Relaxed structures from a DFT study of Si substituting for Al at the coincidence interface of RuAl(110) with Si-terminated 3C-SiC(111)

They can include metastable forms and reference structures, such as a clean host or a free molecule. Learned potentials proposed many of the starting structures, and made any amorphous part.

A slab (Al77C80Ru78Si81, net moment 21.4 μB), relaxed in r2SCAN with the first 66 atoms held:
316
Lattice="-8.9482 8.4365 0 -5.9655 -12.6547 0 0 0 33.66" pbc="T T F"
Si -3.815 -3.89 14.043
Si -0.074 -0.059 14.044
Si -10.504 2.497 14.022
Si -5.266 -9.76 14.102
Si -7.515 -7.658 14.121
Si -4.512 -6.818 14.068
Si -9.772 -5.571 14.098
Si -6.78 -4.674 14.054
Si -11.979 -3.455 14.092
Si -9.026 -2.583 14.074
Si -6.049 -1.75 14.074
Si -3.044 -0.958 14.117
Si -11.249 -0.465 14.066
Si -8.294 0.38 14.081
Si -5.274 1.254 14.079
Si -2.323 2.077 14.072
Si -7.533 3.328 14.097
Si -4.564 4.195 14.066
Si -9.776 5.386 14.07
Si -6.815 6.277 14.053
C -4.012 -8.504 14.644
C -8.513 -4.281 14.636
C -10.742 -2.168 14.622
C -6.299 4.602 14.642
C -7.003 -9.369 14.675
C -9.242 -7.257 14.709
C -3.278 -5.556 14.661
C -11.516 -5.171 14.701
C -5.529 -3.414 14.696
C -2.553 -2.675 14.686
C -7.768 -1.312 14.749
C -4.812 -0.457 14.726
C -10.011 0.809 14.672
C -7.011 1.589 14.706
C -4.04 2.533 14.726
C -9.258 3.713 14.658
C -8.579 6.693 14.696
C -6.235 -6.356 14.803
C -13.73 -3.068 14.751
C -1.851 0.372 14.762
Ru -6.372 -0.106 16.366
Ru -6.388 -4.475 16.504
Ru -9.369 -4.341 16.546
Ru -3.488 -0.151 16.487
Ru -0.463 -0.214 16.475
Ru -9.481 -8.559 16.567
Ru -6.478 -8.618 16.611
Ru -12.351 -4.352 16.628
Ru -3.326 -4.41 16.563
Ru -9.439 -0.077 16.608
Al -11.008 1.851 16.601
Al -7.975 -6.51 16.725
Al -10.937 -6.439 16.668
Al -4.968 -2.362 16.663
Al -13.923 -2.303 16.742
Al -2.024 -2.256 16.685
Al -10.909 -2.214 16.676
Al -7.884 -2.237 16.699
Ru -12.575 -0.149 16.739
Al -7.847 1.945 16.654
Al -4.851 2.02 16.721
Ru -6.439 4.141 16.685
Al -7.944 6.161 16.658
Al -7.885 -10.7 16.758
Al -4.991 -6.472 16.762
Ru -9.382 3.953 16.754
Si -5.339 -9.698 6.505
Si -7.563 -7.614 6.516
Si -4.584 -6.766 6.507
Si -9.772 -5.515 6.517
Si -6.808 -4.664 6.516
Si -3.834 -3.817 6.505
Si -9.021 -2.558 6.513
Si -6.063 -1.708 6.511
Si -3.092 -0.867 6.513
Si -11.297 -0.417 6.505
Si -0.132 -0.043 6.512
Si -8.303 0.4 6.507
Si -5.321 1.244 6.514
Si -2.345 2.087 6.516
Si -10.546 2.509 6.502
Si -7.563 3.347 6.508
Si -4.578 4.192 6.516
Si -9.808 5.454 6.508
Si -6.838 6.282 6.512
Si -12.039 -3.396 6.849
C -7.061 -9.309 7.135
C -4.078 -8.465 7.125
C -9.296 -7.202 7.139
C -6.314 -6.358 7.133
C -3.33 -5.513 7.117
C -11.532 -5.1 7.099
C -8.545 -4.248 7.138
C -5.564 -3.402 7.128
C -13.78 -2.98 7.09
C -2.586 -2.559 7.127
C -10.779 -2.133 7.092
C -7.797 -1.292 7.132
C -4.819 -0.448 7.133
C -1.842 0.394 7.137
C -10.039 0.814 7.122
C -7.056 1.657 7.125
C -4.073 2.503 7.138
C -9.296 3.764 7.121
C -6.312 4.609 7.13
C -8.556 6.716 7.133
Si -7.054 -9.308 9.035
Si -4.073 -8.467 9.031
Si -9.286 -7.206 9.04
Si -6.306 -6.364 9.034
Si -3.326 -5.519 9.017
Si -8.535 -4.254 9.042
Si -5.557 -3.409 9.027
Si -2.584 -2.567 9.027
Si -7.787 -1.298 9.031
Si -4.814 -0.454 9.033
Si -1.84 0.385 9.037
Si -10.036 0.813 9.023
Si -7.051 1.653 9.026
Si -4.067 2.498 9.039
Si -9.293 3.756 9.022
Si -6.313 4.6 9.03
Si -8.556 6.705 9.037
Si -11.527 -5.102 9.063
Si -13.775 -2.983 9.058
Si -10.773 -2.138 9.061
C -6.554 -11.006 9.648
C -11.027 -6.79 9.648
C -5.057 -5.104 9.64
C -13.269 -4.681 9.646
C -2.077 -4.261 9.637
C -12.514 -1.73 9.645
C -9.525 -0.883 9.638
C -11.771 1.224 9.636
C -8.784 2.065 9.641
C -5.802 2.912 9.648
C -8.044 5.014 9.648
C -8.781 -8.896 9.663
C -5.802 -8.059 9.658
C -8.041 -5.947 9.661
C -10.275 -3.838 9.659
C -7.288 -2.992 9.652
C -4.313 -2.146 9.653
C -1.337 -1.307 9.658
C -6.544 -0.036 9.657
C -3.565 0.803 9.663
Si -5.049 -5.112 11.534
Si -2.075 -4.268 11.533
Si -9.524 -0.886 11.546
Si -11.764 1.212 11.536
Si -8.777 2.057 11.541
Si -5.798 2.916 11.547
Si -6.544 -11.003 11.556
Si -8.778 -8.89 11.566
Si -5.79 -8.066 11.566
Si -11.028 -6.793 11.555
Si -8.032 -5.955 11.563
Si -13.264 -4.684 11.552
Si -10.27 -3.843 11.575
Si -7.284 -2.996 11.551
Si -4.31 -2.155 11.552
Si -12.502 -1.735 11.56
Si -1.335 -1.32 11.558
Si -6.543 -0.034 11.559
Si -3.561 0.801 11.564
Si -8.044 5.002 11.55
C -3.81 -3.849 12.146
C -11.251 -0.473 12.144
C -10.515 2.471 12.134
C -5.283 -9.769 12.176
C -7.514 -7.635 12.196
C -4.548 -6.798 12.164
C -9.773 -5.544 12.182
C -6.777 -4.695 12.16
C -12.014 -3.436 12.172
C -9.008 -2.576 12.165
C -6.039 -1.73 12.176
C -3.068 -0.897 12.2
C -0.092 -0.046 12.161
C -8.276 0.367 12.166
C -5.286 1.23 12.178
C -2.311 2.06 12.175
C -7.527 3.307 12.17
C -4.55 4.178 12.154
C -9.775 5.424 12.16
C -6.808 6.278 12.154
Ru -6.447 -10.722 18.745
Al -7.957 -8.583 18.704
Ru -12.399 -6.477 18.741
Ru -3.459 -6.505 18.742
Ru -9.441 -6.444 18.728
Al -13.895 -4.377 18.742
Al -7.913 -4.359 18.678
Al -4.936 -4.379 18.679
Ru -9.408 -2.261 18.696
Ru -6.423 -2.257 18.67
Ru -12.41 -2.236 18.727
Ru -3.475 -2.238 18.698
Al -10.872 -0.156 18.745
Al -4.962 -0.153 18.696
Al -1.944 -0.173 18.729
Al -7.914 -0.147 18.704
Ru -3.437 1.927 18.742
Ru -9.438 1.998 18.669
Ru -6.419 1.952 18.695
Al -4.901 4.069 18.746
Ru -9.423 6.148 18.678
Al -5.019 -8.594 18.824
Ru -6.463 -6.477 18.766
Al -10.94 -4.346 18.76
Al -10.989 4.078 18.79
Al -7.886 4.072 18.829
Ru -9.41 -8.59 20.836
Ru -9.416 -4.358 20.835
Ru -6.44 -4.361 20.814
Ru -3.486 -4.369 20.842
Al -10.907 -2.254 20.831
Al -7.924 -2.253 20.815
Al -4.957 -2.254 20.827
Al -1.97 -2.265 20.824
Ru -3.46 -0.16 20.835
Ru -0.471 -0.166 20.836
Ru -9.411 -0.14 20.826
Ru -6.439 -0.148 20.814
Al -10.908 1.961 20.835
Al -7.938 1.964 20.814
Al -4.944 1.953 20.844
Ru -9.435 4.067 20.845
Al -7.933 6.166 20.834
Al -7.928 -10.716 20.86
Ru -6.471 -8.595 20.865
Al -10.912 -6.475 20.851
Al -7.948 -6.469 20.853
Al -4.954 -6.486 20.858
Ru -12.411 -4.373 20.853
Al -13.9 -2.26 20.851
Ru -12.4 -0.148 20.855
Ru -6.417 4.061 20.854
Al -4.95 -8.588 22.947
Al -10.907 -4.37 22.948
Al -7.926 -4.366 22.942
Al -4.965 -4.37 22.949
Ru -9.419 -2.259 22.947
Ru -6.443 -2.256 22.948
Al -10.905 -0.15 22.943
Al -1.968 -0.155 22.948
Al -7.929 -0.149 22.939
Al -4.954 -0.149 22.942
Al -10.924 4.066 22.94
Al -7.936 4.067 22.932
Al -4.938 4.069 22.947
Ru -6.439 -10.703 22.97
Al -7.936 -8.59 22.96
Ru -12.413 -6.48 22.96
Ru -9.42 -6.477 22.964
Ru -6.447 -6.478 22.965
Ru -3.456 -6.478 22.961
Al -13.902 -4.373 22.957
Ru -12.402 -2.263 22.957
Ru -3.463 -2.261 22.951
Ru -9.42 1.959 22.954
Ru -6.447 1.96 22.95
Ru -3.455 1.957 22.961
Ru -9.427 6.174 22.956
Ru -6.435 -8.592 25.041
Al -10.913 -6.467 25.043
Ru -3.462 -4.367 25.039
Ru -12.401 -0.152 25.042
Ru -9.42 -0.152 25.043
Ru -6.445 -0.147 25.048
Ru -3.465 -0.147 25.049
Al -4.954 1.946 25.038
Ru -9.427 4.071 25.03
Ru -6.434 4.07 25.043
Al -7.935 -10.695 25.081
Ru -9.435 -8.59 25.055
Al -7.933 -6.485 25.079
Al -4.952 -6.478 25.062
Ru -12.4 -4.374 25.05
Ru -9.417 -4.373 25.052
Ru -6.446 -4.368 25.05
Al -13.891 -2.266 25.067
Al -10.906 -2.263 25.057
Al -7.931 -2.26 25.051
Al -4.956 -2.258 25.054
Al -1.974 -2.255 25.059
Ru -0.478 -0.152 25.051
Al -10.912 1.959 25.059
Al -7.93 1.963 25.069
Al -7.933 6.176 25.075
Si -4.955 4.066 26.998
Al -7.871 -8.599 27.136
Al -4.936 -8.598 27.126
Ru -3.455 -6.48 27.149
Al -13.873 -4.405 27.134
Al -10.902 -4.407 27.129
Al -7.945 -4.407 27.138
Al -4.947 -4.364 27.127
Al -10.913 -0.159 27.125
Al -7.921 -0.118 27.131
Al -4.963 -0.114 27.128
Al -1.994 -0.112 27.135
Al -10.926 4.079 27.118
Al -7.994 4.08 27.125
Ru -6.418 -10.714 27.161
Ru -12.368 -6.569 27.155
Ru -9.46 -6.578 27.16
Ru -6.428 -6.479 27.163
Ru -12.39 -2.279 27.155
Ru -9.409 -2.266 27.151
Ru -6.453 -2.258 27.151
Ru -3.474 -2.241 27.153
Ru -9.434 1.961 27.153
Ru -3.502 2.049 27.158
Ru -6.411 2.052 27.152
Ru -9.448 6.197 27.155

A slab (Al77C80Ru78Si81, net moment 20.9 μB), relaxed in r2SCAN with the first 66 atoms held:
316
Lattice="-8.9482 8.4365 0 -5.9655 -12.6547 0 0 0 33.66" pbc="T T F"
Si -3.815 -3.89 14.043
Si -0.074 -0.059 14.044
Si -10.504 2.497 14.022
Si -5.266 -9.76 14.102
Si -7.515 -7.658 14.121
Si -4.512 -6.818 14.068
Si -9.772 -5.571 14.098
Si -6.78 -4.674 14.054
Si -11.979 -3.455 14.092
Si -9.026 -2.583 14.074
Si -6.049 -1.75 14.074
Si -3.044 -0.958 14.117
Si -11.249 -0.465 14.066
Si -8.294 0.38 14.081
Si -5.274 1.254 14.079
Si -2.323 2.077 14.072
Si -7.533 3.328 14.097
Si -4.564 4.195 14.066
Si -9.776 5.386 14.07
Si -6.815 6.277 14.053
C -4.012 -8.504 14.644
C -8.513 -4.281 14.636
C -10.742 -2.168 14.622
C -6.299 4.602 14.642
C -7.003 -9.369 14.675
C -9.242 -7.257 14.709
C -3.278 -5.556 14.661
C -11.516 -5.171 14.701
C -5.529 -3.414 14.696
C -2.553 -2.675 14.686
C -7.768 -1.312 14.749
C -4.812 -0.457 14.726
C -10.011 0.809 14.672
C -7.011 1.589 14.706
C -4.04 2.533 14.726
C -9.258 3.713 14.658
C -8.579 6.693 14.696
C -6.235 -6.356 14.803
C -13.73 -3.068 14.751
C -1.851 0.372 14.762
Ru -6.372 -0.106 16.366
Ru -6.388 -4.475 16.504
Ru -9.369 -4.341 16.546
Ru -3.488 -0.151 16.487
Ru -0.463 -0.214 16.475
Ru -9.481 -8.559 16.567
Ru -6.478 -8.618 16.611
Ru -12.351 -4.352 16.628
Ru -3.326 -4.41 16.563
Ru -9.439 -0.077 16.608
Al -11.008 1.851 16.601
Al -7.975 -6.51 16.725
Al -10.937 -6.439 16.668
Al -4.968 -2.362 16.663
Al -13.923 -2.303 16.742
Al -2.024 -2.256 16.685
Al -10.909 -2.214 16.676
Al -7.884 -2.237 16.699
Ru -12.575 -0.149 16.739
Al -7.847 1.945 16.654
Al -4.851 2.02 16.721
Ru -6.439 4.141 16.685
Al -7.944 6.161 16.658
Al -7.885 -10.7 16.758
Al -4.991 -6.472 16.762
Ru -9.382 3.953 16.754
Si -5.339 -9.698 6.505
Si -7.563 -7.614 6.516
Si -4.584 -6.766 6.507
Si -9.772 -5.515 6.517
Si -6.808 -4.664 6.516
Si -3.834 -3.817 6.505
Si -9.021 -2.558 6.513
Si -6.063 -1.708 6.511
Si -3.092 -0.867 6.513
Si -11.297 -0.417 6.504
Si -0.132 -0.043 6.511
Si -8.303 0.399 6.507
Si -5.321 1.244 6.514
Si -2.345 2.087 6.516
Si -10.546 2.509 6.502
Si -7.563 3.347 6.508
Si -4.578 4.192 6.516
Si -9.808 5.454 6.508
Si -6.838 6.282 6.512
Si -12.039 -3.396 6.848
C -7.061 -9.309 7.135
C -4.078 -8.465 7.125
C -9.296 -7.202 7.139
C -6.314 -6.358 7.133
C -3.33 -5.513 7.117
C -11.532 -5.1 7.099
C -8.545 -4.248 7.138
C -5.564 -3.402 7.128
C -13.78 -2.98 7.09
C -2.586 -2.559 7.127
C -10.779 -2.133 7.092
C -7.797 -1.292 7.132
C -4.819 -0.448 7.133
C -1.842 0.394 7.137
C -10.039 0.814 7.122
C -7.056 1.657 7.125
C -4.073 2.503 7.138
C -9.296 3.764 7.121
C -6.312 4.609 7.13
C -8.556 6.716 7.133
Si -7.054 -9.308 9.035
Si -4.073 -8.467 9.031
Si -9.286 -7.206 9.04
Si -6.306 -6.364 9.034
Si -3.326 -5.519 9.017
Si -8.535 -4.254 9.042
Si -5.557 -3.409 9.027
Si -2.584 -2.568 9.027
Si -7.787 -1.298 9.031
Si -4.814 -0.454 9.033
Si -1.84 0.385 9.037
Si -10.036 0.813 9.023
Si -7.051 1.653 9.026
Si -4.067 2.498 9.039
Si -9.293 3.756 9.022
Si -6.313 4.6 9.03
Si -8.556 6.705 9.037
Si -11.527 -5.102 9.063
Si -13.775 -2.983 9.058
Si -10.773 -2.138 9.061
C -6.554 -11.006 9.648
C -11.027 -6.79 9.648
C -5.057 -5.104 9.64
C -13.269 -4.681 9.646
C -2.077 -4.261 9.637
C -12.514 -1.73 9.645
C -9.525 -0.883 9.638
C -11.771 1.224 9.636
C -8.784 2.065 9.641
C -5.802 2.912 9.648
C -8.044 5.014 9.648
C -8.781 -8.896 9.663
C -5.802 -8.059 9.658
C -8.041 -5.947 9.661
C -10.275 -3.838 9.659
C -7.288 -2.992 9.653
C -4.313 -2.146 9.653
C -1.337 -1.307 9.658
C -6.544 -0.036 9.657
C -3.565 0.803 9.663
Si -5.049 -5.112 11.534
Si -2.075 -4.268 11.533
Si -9.524 -0.886 11.546
Si -11.764 1.212 11.536
Si -8.777 2.057 11.541
Si -5.798 2.916 11.547
Si -6.544 -11.003 11.556
Si -8.778 -8.89 11.567
Si -5.79 -8.066 11.566
Si -11.028 -6.793 11.555
Si -8.032 -5.955 11.563
Si -13.264 -4.684 11.552
Si -10.27 -3.843 11.575
Si -7.284 -2.996 11.551
Si -4.31 -2.155 11.552
Si -12.502 -1.735 11.56
Si -1.335 -1.32 11.558
Si -6.543 -0.034 11.559
Si -3.561 0.801 11.564
Si -8.044 5.002 11.55
C -3.81 -3.849 12.146
C -11.251 -0.473 12.144
C -10.515 2.471 12.134
C -5.283 -9.77 12.176
C -7.514 -7.635 12.196
C -4.548 -6.798 12.164
C -9.773 -5.544 12.182
C -6.777 -4.695 12.16
C -12.014 -3.436 12.172
C -9.008 -2.576 12.165
C -6.039 -1.73 12.176
C -3.068 -0.897 12.2
C -0.092 -0.046 12.161
C -8.276 0.367 12.166
C -5.286 1.23 12.178
C -2.311 2.06 12.175
C -7.527 3.307 12.17
C -4.55 4.178 12.154
C -9.775 5.424 12.16
C -6.808 6.278 12.154
Ru -6.447 -10.723 18.745
Al -7.957 -8.585 18.705
Ru -12.399 -6.478 18.74
Ru -3.459 -6.505 18.741
Ru -9.441 -6.446 18.728
Al -13.894 -4.377 18.74
Al -7.914 -4.36 18.678
Al -4.936 -4.379 18.679
Ru -9.408 -2.261 18.696
Ru -6.423 -2.258 18.671
Ru -12.411 -2.236 18.727
Ru -3.474 -2.238 18.698
Al -10.872 -0.157 18.744
Al -4.964 -0.154 18.693
Al -1.944 -0.173 18.728
Al -7.914 -0.147 18.704
Ru -3.438 1.927 18.743
Ru -9.437 1.998 18.669
Ru -6.419 1.953 18.696
Al -4.902 4.068 18.746
Ru -9.422 6.148 18.678
Al -5.02 -8.595 18.823
Ru -6.464 -6.478 18.766
Al -10.94 -4.346 18.76
Al -10.988 4.078 18.791
Al -7.886 4.072 18.831
Ru -9.414 -8.595 20.837
Al -10.913 -6.476 20.849
Ru -9.414 -4.36 20.834
Ru -6.441 -4.363 20.812
Ru -3.485 -4.37 20.841
Al -10.905 -2.255 20.827
Al -7.924 -2.254 20.817
Al -4.956 -2.255 20.826
Al -1.971 -2.265 20.822
Ru -3.463 -0.157 20.831
Ru -0.468 -0.163 20.832
Ru -9.411 -0.141 20.825
Ru -6.438 -0.148 20.814
Al -10.908 1.961 20.833
Al -7.938 1.963 20.812
Al -4.939 1.952 20.848
Ru -9.433 4.067 20.849
Al -7.931 6.165 20.834
Al -7.93 -10.717 20.866
Ru -6.47 -8.601 20.866
Al -7.949 -6.473 20.854
Al -4.955 -6.487 20.856
Ru -12.412 -4.372 20.852
Al -13.906 -2.261 20.855
Ru -12.402 -0.149 20.855
Ru -6.417 4.059 20.859
Al -7.944 -8.565 22.941
Al -10.91 -4.365 22.945
Al -7.927 -4.366 22.939
Al -4.963 -4.373 22.946
Ru -12.406 -2.261 22.948
Ru -9.42 -2.257 22.947
Ru -6.441 -2.258 22.948
Al -10.909 -0.15 22.941
Al -1.968 -0.183 22.913
Al -7.927 -0.15 22.936
Al -4.946 -0.15 22.939
Ru -6.439 1.956 22.944
Al -10.921 4.063 22.944
Al -7.928 4.064 22.944
Ru -6.471 -10.702 23.007
Al -4.959 -8.593 22.951
Ru -12.407 -6.478 22.959
Ru -9.427 -6.474 22.966
Ru -6.445 -6.48 22.965
Ru -3.458 -6.48 22.958
Al -13.908 -4.37 22.951
Ru -3.463 -2.266 22.953
Ru -9.419 1.957 22.951
Ru -3.429 1.953 23.001
Al -4.934 4.064 22.956
Ru -9.425 6.17 22.954
Si -7.935 -10.698 25.032
Ru -9.397 -8.632 25.048
Ru -6.471 -8.633 25.044
Ru -12.409 -4.38 25.039
Ru -9.421 -4.37 25.042
Ru -6.443 -4.37 25.042
Ru -3.458 -4.371 25.038
Ru -9.423 -0.154 25.036
Ru -6.436 -0.16 25.037
Ru -12.411 -0.144 25.04
Ru -3.429 -0.112 25.034
Ru -0.509 -0.11 25.038
Ru -9.423 4.066 25.041
Ru -6.438 4.077 25.041
Al -10.904 -6.488 25.061
Al -7.934 -6.486 25.07
Al -4.961 -6.487 25.058
Al -13.852 -2.263 25.056
Al -10.917 -2.262 25.059
Al -7.933 -2.262 25.055
Al -4.943 -2.256 25.052
Al -1.969 -2.256 25.06
Al -10.911 1.958 25.058
Al -7.925 1.956 25.059
Al -4.996 1.956 25.053
Al -7.945 6.185 25.055
Ru -6.507 -10.697 27.071
Al -4.964 -8.602 27.123
Ru -12.409 -6.48 27.142
Ru -3.463 -6.486 27.145
Al -13.91 -4.358 27.117
Al -10.923 -4.364 27.121
Al -7.932 -4.371 27.132
Al -4.948 -4.372 27.12
Ru -9.424 -2.261 27.149
Ru -6.434 -2.258 27.146
Ru -3.472 -2.267 27.148
Al -10.913 -0.151 27.121
Al -7.932 -0.157 27.12
Al -1.968 -0.211 27.149
Al -4.934 -0.14 27.117
Ru -9.42 1.956 27.147
Ru -3.392 1.956 27.071
Al -10.917 4.065 27.126
Al -7.925 4.058 27.121
Al -4.941 4.052 27.124
Ru -9.411 6.168 27.149
Al -7.934 -8.529 27.157
Ru -9.441 -6.472 27.158
Ru -6.428 -6.473 27.156
Ru -12.41 -2.259 27.159
Ru -6.437 1.949 27.158
